Relaxed structures from a DFT study of Si on C's site near the interface of SiO2 on the polar faces of 4H-SiC

They can include metastable forms and reference structures, such as a clean host or a free molecule. Learned potentials proposed many of the starting structures, and made any amorphous part.

A periodic cell (C90H8O63Si121, charge -1, net moment 1 μB), relaxed in r2SCAN:
282
Lattice="11.0972 0 0 -0.4268 11.089 0 -0.8096 0.6209 25.9901" pbc="T T T"
Si 3.143 7.586 0.168
C 4.081 4.557 0.538
C 7.977 1.062 0.731
C 4.947 1.627 0.659
C 6.224 6.869 0.67
C 8.276 9.052 0.708
C 2.324 10.618 0.728
C 10.861 0.123 0.768
C 1.885 2.403 0.785
C 10.013 3.049 0.794
C 7.045 3.9 0.773
C 0.941 5.258 0.785
C 9.211 6.068 0.825
C 0.114 8.309 0.822
C 5.347 9.857 0.796
Si 2.734 5.704 1.222
Si 6.605 2.185 1.342
Si 3.643 2.869 1.253
Si 5.749 5.144 1.273
Si 7.885 7.326 1.337
Si 4.976 8.109 1.326
Si 1.815 8.903 1.323
Si 7.049 10.35 1.265
Si 1.47 0.684 1.372
Si 0.588 3.562 1.41
Si 8.746 4.325 1.388
Si 9.959 9.52 1.388
Si 4.044 11.039 1.354
Si 9.64 1.371 1.493
Si -0.212 6.591 1.452
C 6.601 2.156 3.237
C 3.624 2.89 3.184
C 5.737 5.118 3.189
C 2.755 5.82 3.174
C 7.887 7.325 3.234
C 4.9 8.076 3.231
C 1.899 8.819 3.236
C 7.043 10.322 3.199
C 4.038 11.037 3.243
C 1.473 0.671 3.265
C 9.605 1.392 3.335
C 0.619 3.606 3.288
C 8.741 4.36 3.267
C -0.216 6.576 3.306
C 9.999 9.533 3.274
Si 5.315 3.392 3.839
Si 2.344 4.114 3.847
Si 7.443 5.602 3.849
Si 4.456 6.345 3.818
Si 1.506 7.077 3.847
Si 6.602 8.577 3.839
Si 3.611 9.304 3.849
Si 6.173 0.432 3.856
Si 3.189 1.173 3.862
Si 0.213 1.893 3.928
Si 8.302 2.637 3.889
Si 10.448 4.848 3.899
Si 9.587 7.811 3.891
Si 0.62 10.032 3.886
Si 8.727 10.758 3.906
C 5.314 3.384 5.749
C 7.444 5.6 5.75
C 4.458 6.344 5.734
C 6.597 8.57 5.746
C 6.17 0.42 5.758
C 3.184 1.171 5.77
C 0.2 1.897 5.806
C 8.298 2.635 5.776
C 2.342 4.118 5.758
C 10.443 4.852 5.782
C 1.496 7.077 5.753
C 9.586 7.812 5.779
C 3.609 9.304 5.759
C 0.62 10.034 5.787
C 8.724 10.76 5.79
Si 1.481 0.669 6.411
Si 9.578 1.399 6.393
Si 6.585 2.14 6.379
Si 3.615 2.89 6.393
Si 0.638 3.628 6.391
Si 8.727 4.365 6.376
Si 5.731 5.114 6.362
Si 2.765 5.845 6.383
Si -0.214 6.582 6.375
Si 7.867 7.331 6.367
Si 4.887 8.069 6.368
Si 1.909 8.801 6.389
Si 10.01 9.536 6.404
Si 7.015 10.281 6.399
Si 4.037 11.024 6.39
C 7.86 7.334 8.248
C 1.476 0.674 8.304
C 9.573 1.396 8.269
C 6.579 2.13 8.268
C 3.613 2.887 8.297
C 0.639 3.631 8.272
C 8.727 4.36 8.259
C 5.725 5.114 8.252
C 2.757 5.844 8.288
C -0.215 6.585 8.256
C 4.884 8.067 8.272
C 1.905 8.8 8.287
C 10.007 9.539 8.292
C 7.011 10.284 8.296
C 4.032 11.022 8.293
Si 6.988 3.861 8.846
Si 9.159 6.117 8.835
Si 7.87 0.921 8.923
Si 4.88 1.653 8.945
Si 1.907 2.404 8.932
Si 10.034 3.11 8.861
Si 4.031 4.612 8.924
Si 1.05 5.35 8.918
Si 6.16 6.834 8.895
Si 3.186 7.569 8.921
Si 0.195 8.304 8.907
Si 8.292 9.049 8.91
Si 5.305 9.786 8.927
Si 2.329 10.525 8.921
Si -0.668 11.27 8.916
C 10.043 3.098 10.724
C 6.977 3.85 10.701
C 9.155 6.121 10.687
C 7.87 0.925 10.837
C 1.901 2.413 10.84
C 4.031 4.612 10.835
C 1.045 5.346 10.831
C 6.158 6.831 10.796
C 3.185 7.57 10.831
C 0.185 8.298 10.801
C 8.288 9.047 10.808
C 5.302 9.785 10.835
C 2.32 10.527 10.812
C -0.676 11.277 10.81
C 4.873 1.652 10.879
Si 8.724 4.357 11.117
Si 1.464 0.678 11.418
Si 5.763 5.094 11.403
Si -0.266 6.564 11.409
Si 7.874 7.301 11.399
Si 1.888 8.802 11.427
Si 10.005 9.545 11.407
Si 9.578 1.428 11.463
Si 6.597 2.165 11.464
Si 3.593 2.903 11.509
Si 0.596 3.625 11.466
Si 2.757 5.846 11.467
Si 4.892 8.061 11.473
Si 7.011 10.281 11.45
Si 4.014 10.999 11.488
C 8.726 4.34 12.842
C 1.465 0.68 13.274
C 5.804 5.08 13.286
C -0.298 6.536 13.313
C 7.889 7.272 13.297
C 1.865 8.798 13.3
C 10.004 9.56 13.278
C 7.009 10.28 13.339
C 9.571 1.453 13.443
C 6.608 2.175 13.402
C 0.553 3.628 13.419
C 2.772 5.861 13.376
C 4.905 8.054 13.418
C 4.007 10.981 13.411
C 3.571 2.922 13.473
Si 7.624 5.439 13.816
Si 8.344 2.88 13.9
Si 10.184 4.795 13.868
Si 4.543 6.299 13.942
Si 1.408 7.076 13.909
Si 9.583 7.817 13.863
Si 0.605 10.048 13.894
Si 8.716 10.778 13.944
Si 6.156 0.424 13.982
Si 3.151 1.148 13.972
Si 0.212 1.877 14.001
Si 5.334 3.412 13.978
Si 6.646 8.527 13.972
Si 3.541 9.217 14.042
Si 2.233 4.196 14.056
C 8.708 4.41 15.168
H 1.24 7.156 15.353
O 9.519 7.95 15.495
O 0.653 10.218 15.54
O 6.039 0.409 15.598
O 2.942 1.031 15.602
O 5.488 3.618 15.612
O 4.783 6.159 15.572
O 6.964 8.563 15.604
O 8.715 10.519 15.577
O 0.412 1.668 15.661
O 1.97 4.476 15.672
O 3.298 8.941 15.655
Si 8.459 9.008 16.143
Si 1.512 0.552 16.227
H 8.689 4.45 16.254
Si 5.163 4.905 16.542
H 10.371 1.742 17.111
Si 2.37 5.13 17.112
O 2.402 6.746 17.095
Si 3.037 8.244 17.115
Si 6.189 0.722 17.164
O 7.414 1.765 17.322
O 3.851 4.57 17.422
O 6.249 5.248 17.681
O 8.701 8.949 17.709
O 1.617 0.428 17.822
O 4.85 1.425 17.753
O 4.501 8.16 17.775
O 6.042 10.383 17.89
O 9.974 1.509 17.961
O 2.047 9.111 18.052
O 1.475 4.581 18.339
Si 8.569 2.147 18.389
O 8.699 3.77 18.501
O 8.895 6.471 18.699
Si 5.516 9.045 18.654
Si 8.323 7.973 18.938
Si 1.427 10.329 18.931
O 6.714 8.033 19.043
Si 4.514 2.158 19.167
O 2.956 2.578 19.251
Si 5.848 4.985 19.276
O 5.456 3.428 19.426
Si 8.67 5.062 19.484
O -0.017 10.015 19.576
Si 1.864 3.683 19.653
O 8.114 1.472 19.786
H 4.798 5.88 19.75
O 4.76 9.505 19.983
O 7.198 5.185 20.149
O 0.496 2.991 20.176
O 2.435 10.696 20.15
O 4.893 1.099 20.309
O 8.959 8.6 20.263
O 9.778 4.866 20.633
Si 3.977 10.693 20.733
Si 10.032 9.696 20.766
O 2.438 4.597 20.888
Si 8.652 1.188 21.281
Si -0.53 3.605 21.285
O 9.215 10.995 21.279
O 9.517 2.482 21.725
O 1.01 6.631 21.663
O -0.275 9.011 21.981
Si 1.637 5.221 22.166
O 4.644 10.681 22.222
O 7.37 1.017 22.256
O 0.394 4.194 22.489
Si 0.273 7.67 22.678
Si 5.66 11.575 23.11
Si 2.807 9.004 23.169
O 10.081 6.847 23.263
O 2.485 5.469 23.517
O 1.411 8.131 23.742
O 5.181 1.573 23.848
O 8.899 4.484 24.107
O 4.092 8.453 24.134
O 2.53 10.335 24.153
O 9.795 2.047 24.326
O 4.198 3.76 24.252
O 4.978 6.104 24.304
O 6.755 8.272 24.274
O 8.748 10.391 24.335
O 6.213 10.706 24.338
O 0.029 11.245 24.322
O 2.565 1.735 24.415
Si 9.659 5.903 24.495
Si 3.645 5.206 24.63
Si 4.064 2.261 24.767
Si 5.323 7.622 24.77
Si 7.355 9.696 24.844
Si 1.548 11.366 24.854
Si 9.67 11.638 24.891
Si 8.827 3.14 25.049
O 7.461 2.169 25.319
O -0.036 5.694 25.325
O 8.59 6.764 25.367
H 1 3.037 25.681
H 6.266 4.508 25.668
H -0.693 8.881 25.717
H 4.467 10.454 25.696

A periodic cell (C90H8O63Si121), relaxed in r2SCAN:
282
Lattice="11.0972 0 0 -0.4268 11.089 0 -0.8096 0.6209 25.9901" pbc="T T T"
Si 3.292 7.589 0.21
C 4.093 4.537 0.524
C 4.954 1.615 0.629
C 10.852 0.116 0.749
C 7.971 1.05 0.743
C 0.927 5.259 0.739
C 8.264 9.034 0.709
C 2.324 10.636 0.687
C 1.883 2.403 0.76
C 10.005 3.041 0.781
C 7.043 3.89 0.778
C 9.201 6.066 0.823
C 6.229 6.834 0.773
C 0.131 8.302 0.778
C 5.355 9.836 0.822
Si 3.645 2.847 1.241
Si 2.733 5.661 1.166
Si 1.82 8.935 1.242
Si 6.605 2.174 1.346
Si 5.748 5.105 1.323
Si 7.056 10.347 1.292
Si 4.047 11.038 1.344
Si 1.461 0.689 1.351
Si 0.582 3.559 1.387
Si 8.746 4.318 1.392
Si -0.209 6.589 1.433
Si 7.901 7.317 1.381
Si 9.963 9.511 1.371
Si 9.639 1.365 1.492
Si 5.039 8.115 1.47
C 2.766 5.83 3.122
C 1.48 0.668 3.241
C 6.604 2.15 3.236
C 3.632 2.885 3.168
C 5.741 5.102 3.213
C 1.929 8.805 3.169
C 7.054 10.316 3.211
C 4.044 11.035 3.231
C 9.613 1.389 3.329
C 0.626 3.606 3.264
C 8.746 4.356 3.265
C -0.211 6.574 3.284
C 7.898 7.323 3.258
C 4.925 8.077 3.305
C 10.01 9.524 3.255
Si 2.35 4.113 3.825
Si 4.464 6.333 3.837
Si 1.514 7.074 3.82
Si 6.181 0.428 3.864
Si 3.194 1.17 3.855
Si 0.221 1.892 3.918
Si 8.309 2.631 3.891
Si 5.319 3.378 3.853
Si 10.457 4.845 3.892
Si 7.454 5.594 3.866
Si 9.602 7.807 3.897
Si 6.631 8.579 3.886
Si 3.618 9.31 3.858
Si 0.635 10.025 3.858
Si 8.743 10.756 3.908
C 2.353 4.122 5.736
C 4.464 6.338 5.737
C 1.509 7.076 5.729
C 6.179 0.415 5.758
C 3.193 1.17 5.758
C 0.212 1.895 5.793
C 8.307 2.631 5.773
C 5.323 3.377 5.751
C 10.454 4.85 5.771
C 7.454 5.596 5.756
C 9.601 7.808 5.777
C 6.614 8.569 5.769
C 3.614 9.304 5.756
C 0.636 10.027 5.76
C 8.739 10.757 5.786
Si 1.492 0.666 6.401
Si 9.591 1.397 6.392
Si 6.596 2.136 6.384
Si 3.622 2.889 6.39
Si 0.649 3.627 6.384
Si 8.739 4.361 6.379
Si 5.74 5.108 6.37
Si 2.771 5.844 6.381
Si -0.2 6.579 6.37
Si 7.883 7.326 6.38
Si 4.895 8.067 6.375
Si 1.918 8.797 6.386
Si 10.026 9.533 6.401
Si 7.03 10.283 6.41
Si 4.045 11.025 6.393
C -0.201 6.583 8.248
C 1.487 0.67 8.292
C 9.586 1.395 8.264
C 6.59 2.129 8.267
C 3.621 2.886 8.289
C 0.652 3.629 8.262
C 8.74 4.359 8.255
C 5.735 5.113 8.252
C 2.766 5.843 8.281
C 7.874 7.332 8.251
C 4.894 8.066 8.27
C 1.915 8.797 8.278
C 10.022 9.538 8.285
C 7.024 10.285 8.298
C 4.043 11.022 8.289
Si 7.001 3.86 8.847
Si 9.174 6.115 8.836
Si 7.883 0.922 8.926
Si 4.891 1.653 8.945
Si 1.917 2.402 8.929
Si 10.048 3.109 8.859
Si 4.041 4.61 8.923
Si 1.061 5.348 8.916
Si 6.172 6.833 8.897
Si 3.196 7.567 8.921
Si 0.207 8.302 8.906
Si 8.307 9.049 8.912
Si 5.317 9.786 8.928
Si 2.339 10.524 8.918
Si -0.656 11.268 8.914
C 10.056 3.098 10.72
C 6.99 3.851 10.698
C 9.169 6.121 10.685
C 7.884 0.927 10.835
C 1.912 2.411 10.835
C 4.042 4.612 10.831
C 1.057 5.345 10.826
C 6.171 6.832 10.794
C 3.196 7.57 10.827
C 0.198 8.297 10.796
C 8.301 9.048 10.805
C 5.314 9.786 10.831
C 2.331 10.526 10.806
C -0.663 11.277 10.805
C 4.885 1.653 10.874
Si 8.737 4.357 11.116
Si 1.476 0.677 11.418
Si 5.775 5.095 11.402
Si -0.252 6.563 11.408
Si 7.887 7.301 11.399
Si 1.9 8.802 11.426
Si 10.019 9.546 11.406
Si 7.024 10.283 11.449
Si 9.592 1.429 11.463
Si 6.61 2.167 11.463
Si 3.605 2.904 11.508
Si 0.609 3.624 11.466
Si 2.768 5.846 11.465
Si 4.904 8.062 11.472
Si 4.024 11 11.484
C 8.74 4.341 12.84
C 1.478 0.68 13.274
C 5.816 5.083 13.283
C -0.284 6.537 13.31
C 7.902 7.274 13.295
C 1.877 8.799 13.299
C 10.018 9.562 13.275
C 7.021 10.283 13.336
C 9.586 1.457 13.44
C 6.62 2.178 13.397
C 0.567 3.629 13.419
C 2.784 5.861 13.372
C 4.918 8.057 13.415
C 4.018 10.982 13.403
C 3.584 2.923 13.471
Si 7.637 5.441 13.814
Si 8.357 2.882 13.898
Si 10.197 4.796 13.867
Si 4.554 6.301 13.937
Si 1.421 7.077 13.908
Si 9.597 7.819 13.86
Si 0.618 10.049 13.897
Si 8.73 10.783 13.938
Si 6.165 0.428 13.972
Si 3.165 1.149 13.97
Si 0.227 1.877 14.003
Si 5.347 3.414 13.976
Si 6.66 8.53 13.971
Si 3.554 9.219 14.039
Si 2.247 4.197 14.057
C 8.721 4.412 15.165
H 1.256 7.154 15.354
O 9.536 7.955 15.49
O 0.67 10.219 15.544
O 6.03 0.423 15.586
O 2.96 1.031 15.602
O 5.502 3.624 15.609
O 4.785 6.164 15.568
O 6.983 8.57 15.604
O 8.731 10.53 15.57
O 0.431 1.667 15.665
O 1.987 4.478 15.675
O 3.311 8.944 15.653
Si 8.481 9.018 16.134
Si 1.533 0.552 16.231
H 8.701 4.454 16.25
Si 5.176 4.912 16.536
Si 6.201 0.745 17.146
H 10.393 1.747 17.1
Si 2.387 5.13 17.114
O 2.421 6.747 17.102
Si 3.057 8.244 17.112
O 7.43 1.784 17.284
O 3.869 4.569 17.424
O 6.265 5.275 17.666
O 8.738 8.971 17.701
O 1.652 0.429 17.831
O 4.87 1.455 17.755
O 4.523 8.17 17.77
O 6.063 10.403 17.865
O 9.99 1.522 17.951
O 2.074 9.11 18.063
O 1.493 4.583 18.347
Si 8.579 2.158 18.359
O 8.706 3.779 18.488
Si 5.556 9.057 18.622
O 8.934 6.48 18.67
Si 8.359 7.979 18.913
Si 1.464 10.33 18.939
O 6.749 8.041 19.011
Si 4.546 2.207 19.161
O 2.988 2.608 19.302
Si 5.873 5.03 19.263
O 5.487 3.472 19.426
Si 8.691 5.078 19.459
O 0.033 10.024 19.614
O 8.107 1.47 19.747
Si 1.869 3.701 19.672
H 4.819 5.92 19.74
O 4.828 9.533 19.966
O 7.226 5.23 20.132
O 0.51 2.983 20.19
O 8.991 8.595 20.247
O 2.487 10.675 20.169
O 4.952 1.143 20.299
O 9.797 4.87 20.611
Si 4.046 10.739 20.675
Si 10.039 9.704 20.762
O 2.393 4.643 20.916
Si 8.634 1.184 21.241
Si -0.545 3.595 21.273
O 9.211 11.002 21.257
O 9.483 2.485 21.701
O 0.942 6.652 21.761
O -0.311 9.028 22.017
O 7.342 0.975 22.202
Si 1.576 5.227 22.2
O 4.583 10.656 22.21
O 0.349 4.183 22.506
Si 0.126 7.661 22.737
Si 5.623 11.575 23.058
O 9.903 6.839 23.229
Si 2.606 8.851 23.281
O 2.42 5.457 23.566
O 5.158 1.604 23.763
O 1.163 8.121 23.915
O 8.797 4.477 24.113
O 2.453 10.293 24.124
O 4.212 3.769 24.231
O 9.734 2.035 24.305
O 4.903 6.161 24.266
O 6.469 8.362 24.298
O 8.686 10.373 24.334
O 6.166 10.775 24.342
O -0.009 11.261 24.298
O 2.57 1.729 24.371
Si 9.534 5.905 24.483
Si 3.621 5.188 24.62
Si 4.069 2.261 24.729
O 3.571 8.219 24.802
Si 1.515 11.383 24.815
Si 7.266 9.725 24.853
Si 9.624 11.629 24.868
Si 8.779 3.128 25.044
Si 5.2 7.585 24.951
O 7.418 2.161 25.331
O -0.141 5.723 25.29
O 8.464 6.782 25.353
H 1.001 3.039 25.655
H 6.25 4.507 25.672
H -0.707 8.868 25.673
H 4.49 10.411 25.722

A periodic cell (C90H8O63Si121), relaxed in r2SCAN:
282
Lattice="11.0972 0 0 -0.4268 11.089 0 -0.8096 0.6209 25.9901" pbc="T T T"
Si 3.171 7.589 0.409
C 4.099 4.548 0.52
C 4.968 1.629 0.649
C 7.993 1.072 0.726
C 6.245 6.877 0.656
C 8.288 9.064 0.693
C 2.337 10.636 0.728
C 10.873 0.135 0.764
C 1.898 2.412 0.779
C 10.024 3.057 0.787
C 7.063 3.907 0.764
C 0.952 5.26 0.77
C 9.236 6.078 0.811
C 0.131 8.323 0.822
C 5.373 9.871 0.798
Si 6.624 2.193 1.342
Si 3.661 2.861 1.25
Si 5.768 5.145 1.27
Si 2.738 5.63 1.252
Si 7.914 7.336 1.33
Si 7.077 10.368 1.273
Si 1.475 0.703 1.378
Si 0.594 3.565 1.407
Si 8.764 4.336 1.383
Si 5.066 8.138 1.385
Si 1.789 8.963 1.384
Si 9.967 9.534 1.387
Si 4.064 11.051 1.36
Si 9.653 1.383 1.495
Si -0.194 6.598 1.452
C 6.618 2.166 3.232
C 3.642 2.898 3.177
C 5.755 5.127 3.181
C 2.775 5.825 3.175
C 7.907 7.335 3.225
C 7.063 10.332 3.199
C 4.056 11.046 3.241
C 1.488 0.682 3.264
C 9.622 1.404 3.332
C 0.636 3.618 3.281
C 8.759 4.372 3.259
C -0.196 6.586 3.301
C 4.933 8.089 3.255
C 1.911 8.838 3.261
C 10.015 9.544 3.27
Si 5.333 3.4 3.84
Si 7.463 5.611 3.848
Si 4.481 6.35 3.828
Si 6.193 0.443 3.861
Si 3.206 1.183 3.866
Si 0.228 1.906 3.931
Si 8.319 2.649 3.89
Si 2.36 4.117 3.856
Si 10.465 4.858 3.901
Si 1.52 7.085 3.856
Si 9.606 7.821 3.893
Si 6.635 8.59 3.858
Si 3.633 9.319 3.865
Si 0.629 10.05 3.906
Si 8.746 10.772 3.911
C 5.332 3.394 5.744
C 7.462 5.61 5.744
C 4.476 6.353 5.733
C 6.188 0.43 5.756
C 3.202 1.18 5.768
C 0.217 1.908 5.804
C 8.315 2.646 5.772
C 2.36 4.128 5.756
C 10.461 4.862 5.778
C 1.515 7.085 5.753
C 9.605 7.822 5.776
C 6.62 8.581 5.752
C 3.628 9.314 5.762
C 0.635 10.047 5.793
C 8.742 10.771 5.789
Si 1.498 0.682 6.416
Si 9.595 1.41 6.395
Si 6.604 2.151 6.38
Si 3.634 2.9 6.396
Si 0.655 3.639 6.394
Si 8.744 4.375 6.377
Si 5.75 5.123 6.364
Si 2.783 5.854 6.388
Si -0.196 6.592 6.377
Si 7.888 7.339 6.372
Si 4.907 8.078 6.374
Si 1.927 8.811 6.395
Si 10.026 9.546 6.41
Si 7.035 10.293 6.405
Si 4.056 11.036 6.395
C 5.743 5.123 8.249
C 7.879 7.343 8.246
C 1.494 0.684 8.302
C 9.591 1.406 8.267
C 6.596 2.14 8.264
C 3.631 2.897 8.294
C 0.657 3.64 8.27
C 8.745 4.37 8.255
C 2.775 5.854 8.286
C -0.197 6.595 8.254
C 4.903 8.076 8.27
C 1.922 8.809 8.285
C 10.025 9.548 8.292
C 7.029 10.294 8.295
C 4.05 11.033 8.292
Si 7.007 3.87 8.846
Si 9.178 6.125 8.836
Si 7.888 0.932 8.924
Si 4.898 1.663 8.946
Si 1.925 2.414 8.934
Si 10.052 3.12 8.861
Si 4.049 4.621 8.925
Si 1.068 5.359 8.918
Si 6.179 6.843 8.895
Si 3.204 7.578 8.922
Si 0.212 8.313 8.909
Si 8.31 9.058 8.912
Si 5.323 9.795 8.927
Si 2.346 10.535 8.922
Si -0.651 11.28 8.917
C 10.06 3.107 10.722
C 6.995 3.86 10.697
C 9.172 6.129 10.684
C 7.888 0.935 10.834
C 1.918 2.422 10.838
C 4.049 4.622 10.832
C 1.062 5.355 10.828
C 6.176 6.84 10.792
C 3.202 7.579 10.827
C 0.203 8.307 10.798
C 8.306 9.056 10.804
C 5.319 9.794 10.83
C 2.336 10.536 10.808
C -0.659 11.287 10.808
C 4.891 1.662 10.874
Si 8.741 4.366 11.116
Si 1.481 0.687 11.417
Si 5.781 5.104 11.402
Si -0.248 6.572 11.407
Si 7.891 7.309 11.398
Si 1.905 8.81 11.424
Si 10.022 9.554 11.405
Si 7.03 10.29 11.446
Si 9.596 1.438 11.463
Si 6.615 2.175 11.462
Si 3.611 2.913 11.507
Si 0.613 3.634 11.465
Si 2.774 5.855 11.464
Si 4.91 8.07 11.47
Si 4.03 11.008 11.483
C 8.743 4.348 12.84
C 1.482 0.688 13.273
C 5.821 5.09 13.284
C -0.28 6.544 13.308
C 7.906 7.28 13.293
C 1.881 8.807 13.296
C 10.021 9.569 13.275
C 7.027 10.288 13.331
C 9.589 1.463 13.441
C 6.625 2.185 13.397
C 0.57 3.636 13.416
C 2.787 5.869 13.372
C 4.922 8.064 13.412
C 4.023 10.989 13.401
C 3.589 2.931 13.468
Si 7.642 5.449 13.814
Si 8.361 2.889 13.898
Si 10.201 4.803 13.866
Si 4.557 6.308 13.935
Si 1.424 7.084 13.905
Si 9.601 7.825 13.857
Si 0.623 10.056 13.892
Si 8.733 10.787 13.939
Si 6.173 0.431 13.964
Si 3.17 1.157 13.964
Si 0.23 1.885 14
Si 5.352 3.421 13.974
Si 6.663 8.535 13.965
Si 3.557 9.226 14.034
Si 2.25 4.203 14.052
C 8.725 4.419 15.165
H 1.257 7.163 15.35
O 9.538 7.957 15.488
O 0.674 10.226 15.539
O 6.055 0.407 15.577
O 2.966 1.04 15.596
O 5.505 3.631 15.608
O 4.785 6.172 15.566
O 6.981 8.571 15.599
O 3.31 8.947 15.648
O 8.732 10.528 15.572
O 0.434 1.675 15.661
O 1.985 4.478 15.669
Si 8.478 9.015 16.13
Si 1.539 0.561 16.22
H 8.706 4.46 16.251
Si 5.174 4.92 16.533
Si 6.215 0.732 17.134
H 10.397 1.742 17.1
Si 2.381 5.13 17.108
O 2.409 6.745 17.097
Si 3.046 8.242 17.101
O 7.443 1.769 17.287
O 3.865 4.576 17.419
O 4.879 1.452 17.713
O 6.26 5.278 17.668
O 8.721 8.95 17.697
O 1.661 0.435 17.818
O 4.509 8.164 17.765
O 6.06 10.394 17.867
O 10 1.514 17.953
O 2.06 9.105 18.051
O 1.486 4.575 18.338
Si 8.587 2.143 18.366
O 8.704 3.764 18.5
Si 5.541 9.048 18.617
O 8.919 6.462 18.69
Si 8.336 7.961 18.909
Si 1.445 10.329 18.917
O 6.726 8.025 19.01
Si 4.528 2.199 19.11
O 2.956 2.551 19.213
Si 5.855 5.026 19.26
O 5.446 3.473 19.407
Si 8.677 5.057 19.478
Si 1.861 3.65 19.632
O -0.009 10.04 19.55
H 4.811 5.925 19.74
O 8.115 1.451 19.753
O 4.801 9.527 19.956
O 7.205 5.203 20.14
O 0.489 2.967 20.163
O 8.96 8.597 20.237
O 2.455 10.643 20.172
O 4.932 1.14 20.252
O 9.774 4.845 20.638
Si 4.022 10.749 20.646
Si 10.026 9.701 20.719
O 2.465 4.519 20.889
Si 8.624 1.16 21.253
Si -0.545 3.57 21.274
O 9.21 10.982 21.268
O 1.012 6.546 21.571
O 9.484 2.457 21.716
O -0.257 8.983 21.906
Si 1.645 5.156 22.142
O 7.312 0.938 22.189
O 4.512 10.663 22.186
O 0.394 4.148 22.482
Si 0.264 7.612 22.535
Si 5.602 11.504 23.054
O 10.109 6.824 23.221
O 2.496 5.441 23.496
O 1.461 8.064 23.506
O 5.181 1.522 23.842
O 4.223 8.456 23.978
O 8.912 4.497 24.106
O 2.493 10.362 24.122
O 4.247 3.746 24.233
O 9.81 2.067 24.32
O 4.982 6.099 24.302
O 6.821 8.24 24.273
Si 2.663 8.767 24.279
O 8.745 10.421 24.322
O 6.184 10.635 24.274
O 0.029 11.259 24.321
O 2.581 1.754 24.405
Si 9.69 5.906 24.477
Si 3.661 5.177 24.609
Si 4.095 2.251 24.758
Si 5.392 7.601 24.754
Si 7.367 9.698 24.824
Si 1.531 11.419 24.865
Si 9.667 11.659 24.888
Si 8.835 3.151 25.044
O 7.476 2.165 25.312
O 0.002 5.718 25.308
O 8.642 6.782 25.357
H 1.008 3.049 25.675
H 6.284 4.51 25.659
H -0.663 8.905 25.716
H 4.526 10.472 25.697
